Relaxed point defects in Ba2BeN2 (I4/mmm)

Each is one defect in a periodic cell, named by the atoms that it adds and removes. Nearby atoms may have rearranged, and its site needn't be the most stable one. Unless it was free, the lattice is the bulk crystal's, which may come from another functional.

N in place of one Ba atom (Ba23Be12N25, charge -5), relaxed in r2SCAN:
60
Lattice="8.2072 -8.2072 0 10.2589 2.0518 -6.0716 10.2589 2.0518 6.0716" pbc="T T T"
N 18.475 -6.144 -4.716
N 14.568 -2.258 -4.566
Ba 20.45 -4.158 -4.098
Ba 12.117 0.184 -4.014
Ba 16.576 -4.271 -3.852
Ba 14.257 -2.131 -1.958
Ba 14.308 -6.182 -1.879
Ba 6.151 -2.192 -1.942
Ba 10.231 -2.069 -1.899
Ba 10.219 -6.232 -1.839
N 12.115 -4.149 -1.841
Ba 18.533 -1.968 -1.701
N 7.963 -0.195 -1.715
Ba 14.302 2.176 -1.665
N 24.678 -4.136 -1.604
N 16.44 0.09 -1.644
N 20.54 0.062 -1.6
N 20.962 -3.757 -1.456
N 8.235 -4.078 -1.371
N 12.361 -0.198 -1.379
N 4.088 -0.009 -1.369
N 15.621 -4.104 -0.945
Be 12.202 -4.165 -0.3
Be 8.119 -0.11 -0.197
Be 24.698 -4.14 -0.07
Be 16.445 0.007 -0.116
Be 20.566 0.05 -0.067
Be 20.116 -4.05 -0.047
N 18.427 -3.933 -0.04
Be 8.199 -4.183 0.15
Be 12.365 -0.129 0.134
Be 16.785 -4.065 0.208
Be 4.051 -0.036 0.16
N 12.2 -4.178 1.234
N 8.188 -0.108 1.337
N 16.47 -0.097 1.411
Ba 10.312 2.049 1.44
N 24.725 -4.156 1.464
Ba 14.519 -2.219 1.536
Ba 22.509 -2.212 1.487
N 20.594 0.045 1.464
Ba 14.522 -6.035 1.595
N 20.746 -4.313 1.568
N 8.177 -4.258 1.681
N 4.004 -0.094 1.697
N 12.38 -0.114 1.67
Ba 6.072 -2.105 1.792
Ba 10.257 -2.091 1.773
Ba 18.503 2.079 1.765
N 16.378 -4.125 1.92
Ba 18.517 -2.162 1.855
Ba 14.347 1.978 1.947
Ba 12.448 -4.065 3.964
Ba 8.226 0.065 4.03
Ba 12.33 -0.057 4.308
N 10.266 1.944 4.38
Ba 16.451 -4.162 4.451
N 14.382 -2.034 4.532
Be 10.271 2.003 5.904
Be 14.442 -2.136 6.056

N in place of one Ba atom (Ba23Be12N25, charge -2, atomic moments summing to 0.6 μB), loosely relaxed in r2SCAN:
60
Lattice="8.2072 -8.2072 0 10.2589 2.0518 -6.0716 10.2589 2.0518 6.0716" pbc="T T T"
N 10.249 2.036 -4.984
N 14.437 -2.134 -4.768
Ba 16.532 -4.28 -4.167
Ba 12.094 0.159 -4.158
Ba 20.356 -4.248 -4.093
Ba 14.293 -2.105 -2.053
Ba 6.097 -2.108 -1.851
Ba 22.671 -1.961 -1.889
Ba 18.47 2.057 -1.921
Ba 10.206 -6.207 -1.767
Ba 14.428 -6.164 -1.746
Ba 18.357 -2.12 -1.674
Ba 10.238 -1.985 -1.734
Ba 14.295 1.95 -1.672
N 12.239 -4.17 -1.623
N 8.003 -0.198 -1.605
N 16.375 -0.027 -1.584
N 24.624 -4.125 -1.474
N 16.148 -3.962 -1.499
N 20.871 -3.779 -1.46
N 12.42 -0.231 -1.5
N 20.493 -0.006 -1.466
N 8.157 -4.158 -1.351
N 19.856 -4.699 -1.319
N 4.049 -0.048 -1.35
Be 12.248 -4.167 -0.083
Be 8.095 -0.113 -0.081
Be 16.309 -4.045 0.012
Be 12.358 -0.089 0.015
Be 16.42 0.003 -0.047
Be 20.51 -4.111 0.1
Be 24.609 -4.144 0.061
Be 20.489 -0.016 0.069
Be 8.181 -4.153 0.178
Be 4.046 -0.035 0.179
Ba 10.26 2.049 1.208
N 8.138 -0.072 1.449
N 12.261 -4.161 1.455
N 16.425 -4.074 1.541
N 12.349 0.015 1.545
N 16.45 0.013 1.486
N 24.595 -4.163 1.602
N 20.551 -4.084 1.633
Ba 14.364 -2.046 1.604
N 20.489 -0.026 1.611
N 8.205 -4.148 1.724
N 4.043 -0.029 1.725
Ba 6.1 -2.11 1.791
Ba 22.543 -2.083 1.758
Ba 18.51 2.107 1.847
Ba 14.28 -6.209 1.901
Ba 10.214 -2.128 1.897
Ba 18.478 -2.047 2.007
Ba 14.366 2.06 2.003
N 10.195 1.993 4.113
Ba 16.443 -4.183 4.223
Ba 12.24 0.023 4.218
N 14.347 -2.048 4.309
Be 10.217 2.012 5.643
Be 14.382 -2.08 5.851

N in place of one Ba atom (Ba23Be12N25, charge -4, atomic moments summing to 0.7 μB), loosely relaxed in r2SCAN:
60
Lattice="8.2072 -8.2072 0 10.2589 2.0518 -6.0716 10.2589 2.0518 6.0716" pbc="T T T"
N 10.231 1.928 -4.97
N 14.369 -2.11 -4.817
Ba 16.518 -4.203 -4.299
Ba 12.192 0.112 -4.217
Ba 8.341 0.144 -4.005
Ba 14.363 -2.022 -2.064
Ba 10.253 -6.224 -1.94
Ba 6.131 -2.114 -1.902
Ba 18.416 -2.079 -1.854
N 16.195 -3.863 -1.703
N 20.68 -3.901 -1.667
Ba 22.558 -2.092 -1.701
Ba 10.286 -2.024 -1.662
Ba 18.467 2.052 -1.718
N 8.174 -4.237 -1.626
N 12.408 -0.143 -1.558
N 16.362 0.062 -1.602
Ba 14.113 2.09 -1.61
Ba 14.61 -5.994 -1.466
N 12.302 -4.141 -1.467
N 8.053 -0.238 -1.375
N 4.019 -0.11 -1.413
N 24.658 -4.085 -1.275
N 20.538 0.066 -1.347
Be 16.823 -4.084 -0.16
Be 8.198 -4.171 -0.095
Be 20.16 -4.03 -0.079
Be 16.427 0.04 -0.069
N 18.485 -3.949 -0.031
Be 12.335 -0.153 -0.035
Be 12.249 -4.19 0.065
Be 8.108 -0.178 0.142
Be 4.048 -0.049 0.115
Be 20.554 0.025 0.178
Be 24.687 -4.13 0.251
N 16.11 -4.403 1.331
Ba 10.231 1.922 1.328
N 20.912 -4.176 1.412
N 8.231 -4.102 1.43
N 12.261 -0.216 1.488
N 16.523 0.011 1.458
N 12.228 -4.209 1.598
Ba 14.384 -2.21 1.562
N 8.134 -0.152 1.673
N 4.053 -0.043 1.656
N 20.558 -0.026 1.717
N 24.727 -4.168 1.793
Ba 6.095 -2.048 1.812
Ba 18.536 -1.962 1.76
Ba 10.15 -6.254 1.855
Ba 22.634 -2.13 1.899
Ba 10.231 -2.152 1.993
Ba 14.481 2.09 1.98
Ba 14.274 -6.269 2.065
Ba 16.465 -4.179 4.043
N 10.284 2.05 4.13
Ba 12.311 -0.028 4.154
N 14.401 -2.087 4.257
Be 10.271 2.015 5.661
Be 14.391 -2.102 5.8

N in place of one Be atom (Ba24Be11N25, charge +1), relaxed in r2SCAN:
60
Lattice="8.2072 -8.2072 0 10.2589 2.0518 -6.0716 10.2589 2.0518 6.0716" pbc="T T T"
N 10.232 2.018 -4.883
N 14.359 -2.052 -4.537
Ba 16.384 -4.068 -4.26
Ba 12.347 -0.034 -4.256
Ba 10.252 2.045 -1.935
Ba 14.383 -6.157 -1.827
Ba 10.312 -6.099 -1.809
Ba 14.36 -2.053 -1.805
Ba 18.473 -2.065 -1.819
Ba 22.561 -2.06 -1.825
Ba 6.18 -2.033 -1.823
Ba 10.251 -2.034 -1.832
Ba 14.351 2.06 -1.818
Ba 18.437 2.025 -1.748
N 24.655 -4.07 -1.551
N 8.257 0.047 -1.556
N 8.206 -4.124 -1.537
N 12.313 -4.107 -1.543
N 16.448 -4.122 -1.548
N 20.502 -4.121 -1.536
N 4.091 -0.005 -1.537
N 12.292 0.032 -1.546
N 16.413 -0.003 -1.535
N 20.551 0.035 -1.55
Be 4.108 -4.096 -0.004
Be 8.201 -4.126 0.001
Be 12.316 -4.101 -0.007
Be 16.446 -4.134 -0.005
Be 20.484 -4.14 0.005
Be 24.636 -4.083 -0.013
Be 4.087 -0.01 0.002
Be 8.253 0.045 -0.014
Be 12.281 0.032 -0.003
Be 16.396 -0.018 0.002
Be 20.538 0.017 -0.012
N 20.079 3.672 0.003
N 8.185 -4.144 1.539
N 12.292 -4.122 1.529
N 16.434 -4.134 1.538
N 20.479 -4.144 1.548
N 24.628 -4.09 1.525
N 4.068 -0.027 1.54
N 8.241 0.034 1.527
N 12.28 0.021 1.54
N 16.388 -0.023 1.539
N 20.532 0.011 1.526
Ba 18.429 2.014 1.737
Ba 14.376 -6.156 1.808
Ba 10.316 -6.1 1.805
Ba 14.365 -2.052 1.808
Ba 18.476 -2.058 1.819
Ba 22.555 -2.06 1.806
Ba 6.18 -2.031 1.813
Ba 10.257 -2.035 1.809
Ba 14.355 2.057 1.816
Ba 10.254 2.049 1.92
Ba 16.386 -4.065 4.251
Ba 12.349 -0.034 4.256
N 14.371 -2.044 4.53
N 10.249 2.039 4.906

N in place of one Be atom (Ba24Be11N25, charge +3), loosely relaxed in r2SCAN:
60
Lattice="8.2072 -8.2072 0 10.2589 2.0518 -6.0716 10.2589 2.0518 6.0716" pbc="T T T"
Be 14.357 -2.058 -6.063
N 10.249 2.04 -4.928
N 14.351 -2.06 -4.527
Ba 16.275 -3.983 -4.205
Ba 12.429 -0.138 -4.209
Ba 10.25 2.043 -1.894
Ba 14.386 -6.166 -1.806
Ba 10.392 -6.03 -1.837
Ba 6.152 -2.057 -1.806
Ba 14.362 -2.059 -1.78
Ba 18.462 -2.078 -1.825
Ba 22.563 -2.061 -1.809
Ba 10.244 -2.03 -1.806
Ba 18.326 1.909 -1.844
Ba 14.336 2.052 -1.829
N 8.232 0.016 -1.55
N 16.407 -0.012 -1.559
N 8.189 -4.196 -1.547
N 12.308 -4.114 -1.534
N 16.456 -4.145 -1.527
N 20.488 -4.138 -1.55
N 24.706 -4.094 -1.535
N 4.026 -0.027 -1.549
N 12.28 0.03 -1.523
N 20.533 0.083 -1.532
Be 8.188 -4.186 -0.007
Be 12.319 -4.096 0.005
Be 16.436 -4.137 0.011
Be 20.49 -4.133 -0.009
Be 24.69 -4.098 0.004
Be 4.022 -0.019 -0.009
Be 8.224 0.016 -0.01
Be 12.277 0.022 0.016
Be 16.395 -0.02 -0.019
Be 20.524 0.071 0.007
N 8.171 -4.213 1.532
N 12.302 -4.105 1.544
N 20.492 -4.126 1.531
N 24.709 -4.087 1.544
N 3.984 -0.03 1.53
N 8.216 0.014 1.531
N 16.41 0 1.519
N 20.531 0.093 1.547
N 16.424 -4.136 1.551
N 12.27 0.019 1.556
Ba 14.374 -6.165 1.816
Ba 10.392 -6.022 1.821
Ba 6.153 -2.056 1.789
Ba 14.354 -2.064 1.798
Ba 18.462 -2.085 1.806
Ba 22.565 -2.06 1.808
Ba 10.247 -2.037 1.821
Ba 18.325 1.907 1.829
Ba 10.25 2.045 1.811
Ba 14.327 2.049 1.807
Ba 16.29 -3.983 4.22
Ba 12.432 -0.124 4.23
N 14.362 -2.058 4.545
N 10.256 2.049 4.848
N 10.253 2.045 6.032

N in place of one Be atom (Ba24Be11N25, charge +2, atomic moments summing to 0.6 μB), loosely relaxed in r2SCAN:
60
Lattice="8.2072 -8.2072 0 10.2589 2.0518 -6.0716 10.2589 2.0518 6.0716" pbc="T T T"
Be 14.361 -2.051 -6.07
N 10.263 2.049 -4.878
N 14.359 -2.052 -4.533
Ba 16.334 -4.025 -4.239
Ba 12.388 -0.082 -4.247
Ba 10.248 2.048 -1.893
Ba 14.384 -6.163 -1.824
Ba 10.339 -6.07 -1.817
Ba 14.365 -2.057 -1.797
Ba 18.469 -2.068 -1.82
Ba 22.559 -2.059 -1.816
Ba 6.172 -2.042 -1.815
Ba 10.245 -2.04 -1.825
Ba 18.384 1.971 -1.812
Ba 14.352 2.057 -1.815
N 24.675 -4.085 -1.552
N 8.24 0.03 -1.558
N 8.196 -4.157 -1.542
N 12.307 -4.113 -1.545
N 16.443 -4.132 -1.541
N 20.495 -4.13 -1.539
N 4.056 -0.017 -1.54
N 12.287 0.025 -1.536
N 16.42 0.004 -1.545
N 20.539 0.056 -1.549
Be 8.195 -4.154 -0.003
Be 12.316 -4.1 -0.007
Be 16.441 -4.135 0
Be 20.486 -4.138 0.003
Be 24.658 -4.092 -0.012
Be 4.056 -0.015 -0.001
Be 8.238 0.031 -0.015
Be 12.281 0.027 0.005
Be 16.403 -0.009 -0.007
Be 20.531 0.04 -0.009
N 20.226 3.82 0.002
N 8.182 -4.172 1.536
N 12.299 -4.114 1.53
N 16.435 -4.134 1.542
N 20.482 -4.14 1.544
N 24.663 -4.087 1.526
N 4.037 -0.025 1.538
N 8.233 0.026 1.526
N 12.279 0.023 1.547
N 16.408 -0.002 1.531
N 20.534 0.047 1.529
Ba 14.379 -6.162 1.804
Ba 10.345 -6.065 1.817
Ba 14.364 -2.055 1.796
Ba 18.47 -2.07 1.814
Ba 22.56 -2.058 1.797
Ba 6.167 -2.043 1.804
Ba 10.25 -2.04 1.81
Ba 18.389 1.975 1.791
Ba 14.347 2.055 1.808
Ba 10.252 2.05 1.899
Ba 16.337 -4.025 4.241
Ba 12.389 -0.084 4.253
N 14.362 -2.053 4.535
N 10.26 2.052 4.886

Ba in place of one N atom (Ba25Be12N23, charge -1), relaxed in r2SCAN:
60
Lattice="8.2072 -8.2072 0 10.2589 2.0518 -6.0716 10.2589 2.0518 6.0716" pbc="T T T"
Be 14.335 -2.039 -6.016
N 14.309 -2.029 -4.474
Ba 18.405 -6.118 -4.261
Ba 16.163 -3.866 -4.267
Ba 12.463 -0.171 -4.279
Ba 10.247 -6.164 -1.79
Ba 14.405 -6.17 -1.821
Ba 6.13 -2.092 -1.75
Ba 18.479 -2.112 -1.821
Ba 10.227 -1.987 -1.814
Ba 22.597 -2.027 -1.755
Ba 14.286 2.08 -1.825
Ba 18.476 2.054 -1.779
Ba 14.334 -2.037 -1.701
N 8.208 -4.067 -1.538
N 12.319 -4.074 -1.522
N 24.575 -4.106 -1.531
N 16.358 -4.049 -1.522
N 20.573 -4.026 -1.539
N 8.138 -0.055 -1.531
N 4.148 0.006 -1.535
N 12.328 -0.006 -1.527
N 16.385 -0.009 -1.518
N 20.522 -0.034 -1.539
Ba 18.414 -6.134 -1.364
Be 8.2 -4.168 0.001
Be 12.339 -4.068 0.006
Be 16.358 -4.063 0.014
Be 20.561 -4.053 -0.006
Be 24.675 -4.106 0.006
Be 8.144 -0.056 0.003
Be 4.051 0.002 0.002
Be 12.337 -0.033 0.008
Be 16.366 -0.039 0.01
Be 20.504 0.047 0
N 8.175 -4.208 1.549
N 12.336 -4.079 1.548
N 20.576 -4.05 1.533
N 8.134 -0.079 1.542
N 12.357 -0.063 1.546
N 4.02 -0.018 1.549
N 20.5 0.069 1.549
N 16.361 -4.088 1.552
N 24.7 -4.089 1.553
N 16.366 -0.046 1.553
Ba 10.272 2.032 1.636
Ba 10.476 -5.929 1.775
Ba 18.441 -2.145 1.834
Ba 10.257 -1.975 1.834
Ba 18.225 1.809 1.787
Ba 14.274 2.033 1.848
Ba 14.446 -6.143 1.85
Ba 14.351 -2.062 1.903
Ba 22.498 -2.086 1.872
Ba 6.179 -1.995 1.881
N 10.272 2.033 3.921
Ba 16.449 -4.137 4.296
Ba 12.29 0.009 4.286
N 14.372 -2.066 4.612
Be 10.28 2.034 5.374

Ba in place of one N atom (Ba25Be12N23, charge -3), loosely relaxed in r2SCAN:
60
Lattice="8.2072 -8.2072 0 10.2589 2.0518 -6.0716 10.2589 2.0518 6.0716" pbc="T T T"
Be 14.348 -2.054 -6.036
N 14.346 -2.047 -4.498
Ba 16.27 -3.971 -4.265
Ba 12.408 -0.125 -4.282
Ba 10.26 2.043 -4.174
Ba 14.428 -6.164 -1.866
Ba 18.472 -2.132 -1.861
Ba 10.244 -1.976 -1.861
Ba 14.266 2.067 -1.881
Ba 10.257 -6.144 -1.78
Ba 6.147 -2.063 -1.757
Ba 14.357 -2.053 -1.763
Ba 22.569 -2.045 -1.768
Ba 18.465 2.06 -1.752
N 8.194 -4.091 -1.567
N 24.564 -4.118 -1.552
N 4.118 -0.007 -1.575
N 20.507 -0.028 -1.559
N 12.321 -4.089 -1.488
N 16.362 -4.057 -1.517
N 20.568 -4.033 -1.509
N 8.132 -0.071 -1.485
N 12.349 -0.04 -1.526
N 16.376 -0.019 -1.479
Ba 10.225 2.044 -1.317
Be 8.207 -4.078 -0.025
Be 12.329 -4.078 0.041
Be 16.358 -4.059 0.02
Be 20.548 -4.06 0.025
Be 24.579 -4.122 -0.013
Be 4.121 0.015 -0.034
Be 8.152 -0.046 0.049
Be 12.346 -0.043 0.01
Be 16.378 -0.023 0.049
Be 20.495 -0.026 -0.018
N 24.495 -4.126 1.524
N 8.205 -3.973 1.513
N 20.492 -0.117 1.521
N 4.221 0.029 1.501
N 12.35 -0.046 1.544
N 12.321 -4.073 1.58
N 16.353 -4.067 1.554
N 20.538 -4.075 1.559
N 8.165 -0.03 1.584
N 16.386 -0.024 1.59
Ba 10.253 2.051 1.679
Ba 14.403 -6.162 1.833
Ba 10.387 -6.006 1.792
Ba 18.461 -2.097 1.812
Ba 10.23 -2.003 1.813
Ba 18.322 1.912 1.825
Ba 14.306 2.067 1.815
Ba 22.533 -2.076 1.88
Ba 6.162 -2.03 1.877
Ba 14.347 -2.046 1.873
N 10.211 2.036 3.969
Ba 16.441 -4.118 4.295
Ba 12.285 0.023 4.285
N 14.349 -2.063 4.584
Be 18.474 -6.151 5.423

Ba in place of one N atom (Ba25Be12N23, charge -2, atomic moments summing to 0.5 μB), loosely relaxed in r2SCAN:
60
Lattice="8.2072 -8.2072 0 10.2589 2.0518 -6.0716 10.2589 2.0518 6.0716" pbc="T T T"
Be 14.35 -2.053 -6.036
N 14.344 -2.051 -4.496
Ba 16.234 -3.938 -4.284
Ba 12.451 -0.167 -4.291
Ba 10.253 2.046 -4.202
Ba 14.283 2.074 -1.85
Ba 10.245 -6.157 -1.772
Ba 14.416 -6.173 -1.838
Ba 6.133 -2.072 -1.753
Ba 18.482 -2.119 -1.834
Ba 10.238 -1.983 -1.838
Ba 22.58 -2.033 -1.758
Ba 18.47 2.066 -1.762
Ba 14.357 -2.048 -1.738
N 8.201 -4.078 -1.554
N 4.128 0.004 -1.556
N 12.325 -4.08 -1.495
N 16.368 -4.063 -1.536
N 24.571 -4.114 -1.546
N 20.569 -4.035 -1.522
N 8.137 -0.061 -1.506
N 12.347 -0.034 -1.541
N 16.383 -0.021 -1.486
N 20.512 -0.027 -1.55
Ba 18.435 -6.159 -1.328
Be 8.205 -4.106 -0.011
Be 12.332 -4.073 0.033
Be 16.36 -4.063 0.002
Be 20.551 -4.056 0.012
Be 24.608 -4.117 -0.007
Be 4.094 0.012 -0.015
Be 8.149 -0.047 0.029
Be 12.343 -0.042 -0.004
Be 16.374 -0.028 0.042
Be 20.497 0.002 -0.008
N 8.194 -4.054 1.533
N 16.352 -4.071 1.538
N 20.548 -4.06 1.549
N 24.558 -4.116 1.535
N 4.141 0.01 1.526
N 12.346 -0.048 1.532
N 20.495 -0.047 1.536
N 12.315 -4.082 1.574
N 8.148 -0.051 1.565
N 16.384 -0.021 1.584
Ba 10.254 2.049 1.666
Ba 14.417 -6.161 1.836
Ba 10.417 -5.977 1.793
Ba 18.457 -2.112 1.82
Ba 10.237 -1.986 1.828
Ba 18.284 1.873 1.808
Ba 14.29 2.058 1.828
Ba 22.512 -2.094 1.88
Ba 6.172 -2.011 1.888
Ba 14.343 -2.043 1.879
N 10.234 2.046 3.951
Ba 16.444 -4.129 4.29
Ba 12.278 0.025 4.282
N 14.358 -2.058 4.586
Be 18.462 -6.154 5.405

Be in place of one N atom (Ba24Be13N23, charge +1), loosely relaxed in r2SCAN:
60
Lattice="8.2072 -8.2072 0 10.2589 2.0518 -6.0716 10.2589 2.0518 6.0716" pbc="T T T"
Be 14.372 -2.054 -5.936
N 14.378 -2.082 -4.391
Be 10.271 1.849 -4.403
Ba 16.325 -4.012 -4.196
Ba 12.443 -0.158 -4.191
Ba 14.404 -6.172 -1.87
Ba 10.298 -6.092 -1.852
Ba 18.485 -2.057 -1.881
Ba 10.247 -1.982 -1.865
Ba 14.315 2.066 -1.895
Ba 6.148 -2.055 -1.787
Ba 22.571 -2.042 -1.788
Ba 18.401 2.004 -1.828
Ba 14.37 -2.053 -1.666
N 24.607 -4.092 -1.612
N 8.225 -4.032 -1.614
N 20.56 -4.035 -1.568
N 4.122 0.042 -1.63
N 16.441 0.046 -1.554
N 20.508 0.035 -1.597
N 12.327 -4.088 -1.523
N 16.432 -4.064 -1.49
N 8.148 -0.029 -1.516
N 12.363 0.008 -1.452
Ba 18.471 -6.115 -1.405
Be 8.201 -4.104 -0.077
Be 24.654 -4.098 -0.074
Be 4.072 0.002 -0.091
Be 20.522 0.049 -0.056
Be 12.32 -4.093 0.009
Be 16.392 -4.072 0.041
Be 20.555 -4.061 -0.034
Be 8.163 -0.03 0.014
Be 16.403 -0.004 -0.023
Be 12.353 -0.026 0.075
N 4.014 -0.059 1.444
N 8.163 -4.183 1.458
N 12.298 -4.116 1.55
N 20.524 -4.109 1.496
N 24.703 -4.098 1.462
N 8.19 -0.015 1.548
N 16.394 -0.026 1.516
N 20.548 0.045 1.483
N 16.375 -4.097 1.574
N 12.325 -0.038 1.612
Ba 10.353 -6.051 1.808
Ba 14.385 -6.138 1.763
Ba 18.466 -2.106 1.782
Ba 6.178 -2.041 1.818
Ba 10.271 -2.028 1.791
Ba 18.321 1.883 1.814
Ba 14.31 2.046 1.762
Ba 14.36 -2.054 1.941
Ba 22.552 -2.077 1.856
Ba 10.266 1.994 1.861
Ba 16.4 -4.059 4.28
Ba 12.362 -0.032 4.294
N 18.461 -5.893 4.37
N 14.351 -2.01 4.69
Be 10.251 1.908 5.752

Be in place of one N atom (Ba24Be13N23, charge +3), loosely relaxed in r2SCAN:
60
Lattice="8.2072 -8.2072 0 10.2589 2.0518 -6.0716 10.2589 2.0518 6.0716" pbc="T T T"
Be 14.308 -2.001 -5.948
Be 16.58 -6.163 -5.138
N 14.261 -1.929 -4.408
Ba 12.367 -0.06 -4.236
Ba 16.33 -3.505 -4.025
Ba 10.373 -6.178 -1.908
Ba 14.474 -6.178 -1.902
Ba 18.391 -6.131 -1.941
Ba 14.296 2.104 -1.913
Ba 22.569 -2.061 -1.777
Ba 18.533 -2.012 -1.779
Ba 18.442 1.989 -1.757
N 20.447 -4.147 -1.663
Ba 6.091 -2.124 -1.705
Ba 10.303 -2.109 -1.667
N 4.185 0.008 -1.684
N 8.219 -4.089 -1.605
Ba 14.302 -1.958 -1.616
N 16.416 -0.007 -1.555
N 12.377 -4.131 -1.529
N 24.502 -4.115 -1.52
N 12.256 0.082 -1.547
N 16.476 -4.128 -1.442
N 8.239 0.038 -1.425
N 20.524 -0.001 -1.443
Be 8.225 -4.077 -0.064
Be 20.55 -4.136 -0.122
Be 24.827 -4.115 -0.06
Be 4.095 0.025 -0.14
Be 12.346 -4.127 0.004
Be 16.397 -0.066 -0.022
Be 12.29 0.044 -0.012
Be 16.426 -4.121 0.088
Be 8.236 0.019 0.105
Be 20.578 -0.018 0.084
N 20.669 -4.105 1.41
N 25.431 -4.113 1.388
N 3.992 0.013 1.393
N 8.217 -4.053 1.472
N 12.272 -4.115 1.542
N 16.384 -0.123 1.515
N 12.367 -0.007 1.523
N 16.398 -4.136 1.628
N 20.627 -0.051 1.626
N 8.234 0.02 1.646
Ba 10.346 -6.003 1.719
Ba 14.335 1.931 1.713
Ba 14.397 -6.138 1.798
Ba 18.481 -2.232 1.821
Ba 22.525 -1.994 1.845
Ba 10.268 2.02 1.755
Ba 14.372 -2.103 1.936
Ba 10.262 -2.011 1.906
Ba 6.163 -1.875 1.859
Ba 18.415 1.449 2.047
Ba 16.431 -4.052 4.301
Ba 12.337 -0.013 4.261
N 10.478 2.071 4.531
N 14.377 -2.071 4.677
Be 18.305 -6.148 5.937

Be in place of one N atom (Ba24Be13N23, charge -1, atomic moments summing to 0.8 μB), relaxed in r2SCAN:
60
Lattice="8.2072 -8.2072 0 10.2589 2.0518 -6.0716 10.2589 2.0518 6.0716" pbc="T T T"
Be 14.354 -2.046 -6.066
Be 10.205 1.996 -4.761
N 14.343 -2.053 -4.531
Ba 12.37 -0.076 -4.27
Ba 16.327 -4.011 -4.239
Ba 10.234 -6.166 -1.777
Ba 14.372 -6.171 -1.805
Ba 6.142 -2.061 -1.76
Ba 10.237 -2.026 -1.814
Ba 14.349 -2.044 -1.776
Ba 18.47 -2.048 -1.78
Ba 22.583 -2.032 -1.769
Ba 18.456 2.041 -1.791
Ba 14.344 2.062 -1.79
Ba 18.473 -6.125 -1.694
N 12.329 0.003 -1.552
N 8.21 -4.075 -1.485
N 12.342 -4.062 -1.51
N 16.403 -4.08 -1.532
N 20.54 -4.075 -1.509
N 24.609 -4.088 -1.514
N 4.124 0.006 -1.494
N 8.203 0.009 -1.511
N 16.41 -0.001 -1.488
N 20.536 -0.009 -1.518
Be 12.323 -4.082 0.023
Be 16.367 -4.072 0.001
Be 20.548 -4.067 0.023
Be 24.607 -4.113 0.027
Be 4.1 0.007 0.045
Be 8.167 -0.03 0.02
Be 12.332 -0.031 -0.018
Be 16.387 -0.017 0.045
Be 20.506 -0.008 0.023
Be 8.199 -4.094 0.053
N 16.344 -4.08 1.532
N 12.322 -0.05 1.513
N 8.183 -4.076 1.592
N 12.301 -4.104 1.559
N 20.549 -4.065 1.553
N 24.549 -4.138 1.564
N 8.143 -0.057 1.553
N 20.476 -0.072 1.563
N 4.117 0.002 1.583
N 16.379 -0.022 1.582
Ba 10.24 2.034 1.592
Ba 14.358 -2.053 1.847
Ba 18.359 1.942 1.818
Ba 14.395 -6.159 1.854
Ba 10.34 -6.057 1.864
Ba 18.458 -2.109 1.88
Ba 22.529 -2.075 1.861
Ba 6.169 -2.024 1.878
Ba 10.248 -2.018 1.851
Ba 14.302 2.051 1.873
N 18.506 -6.063 4.006
Ba 16.438 -4.124 4.282
Ba 12.292 0.005 4.256
N 14.364 -2.037 4.548
Be 10.241 1.983 5.472

Be in place of one N atom (Ba24Be13N23, charge -3), loosely relaxed in r2SCAN:
60
Lattice="8.2072 -8.2072 0 10.2589 2.0518 -6.0716 10.2589 2.0518 6.0716" pbc="T T T"
Be 18.406 -6.151 -4.814
N 14.326 -2.046 -4.566
Ba 12.329 -0.067 -4.299
Ba 16.342 -4.035 -4.247
Ba 10.212 -6.18 -1.765
Ba 14.372 -6.161 -1.774
Ba 6.138 -2.072 -1.777
Ba 10.25 -2.061 -1.758
Ba 14.367 -2.059 -1.82
Ba 18.477 -2.061 -1.786
Ba 22.585 -2.044 -1.779
Ba 14.35 2.07 -1.802
Ba 10.273 2.046 -1.676
Ba 18.512 2.094 -1.7
N 12.339 0 -1.57
N 8.209 -4.072 -1.499
N 12.343 -4.068 -1.503
N 16.408 -4.089 -1.532
N 20.53 -4.093 -1.548
N 24.57 -4.112 -1.471
N 4.141 -0.002 -1.512
N 8.203 -0.012 -1.497
N 16.39 -0.027 -1.51
N 20.525 -0.042 -1.478
Be 8.203 -4.087 0.046
Be 12.322 -4.085 0.032
Be 16.372 -4.076 0.005
Be 20.537 -4.075 -0.012
Be 4.106 0.013 0.032
Be 8.17 -0.032 0.038
Be 12.333 -0.03 -0.03
Be 16.384 -0.016 0.025
Be 24.598 -4.122 0.072
Be 20.503 -0.011 0.066
N 16.341 -4.082 1.539
N 20.543 -4.048 1.52
N 12.32 -0.043 1.502
Ba 18.43 -6.146 1.573
N 12.3 -4.096 1.569
N 24.525 -4.136 1.614
N 8.197 -4.02 1.588
N 8.142 -0.054 1.571
N 20.482 -0.064 1.612
N 4.166 0.037 1.572
N 16.377 -0.016 1.561
Ba 10.316 -6.071 1.801
Ba 14.354 -2.064 1.838
Ba 14.413 -6.145 1.899
Ba 18.439 -2.115 1.867
Ba 22.525 -2.086 1.864
Ba 6.175 -2.019 1.862
Ba 10.241 -1.994 1.875
Ba 18.374 1.955 1.85
Ba 14.283 2.055 1.853
N 10.28 2.055 3.957
Ba 16.464 -4.141 4.335
Ba 12.275 0.038 4.311
N 14.374 -2.047 4.507
Be 10.291 2.05 5.452
Be 14.349 -2.046 6.041
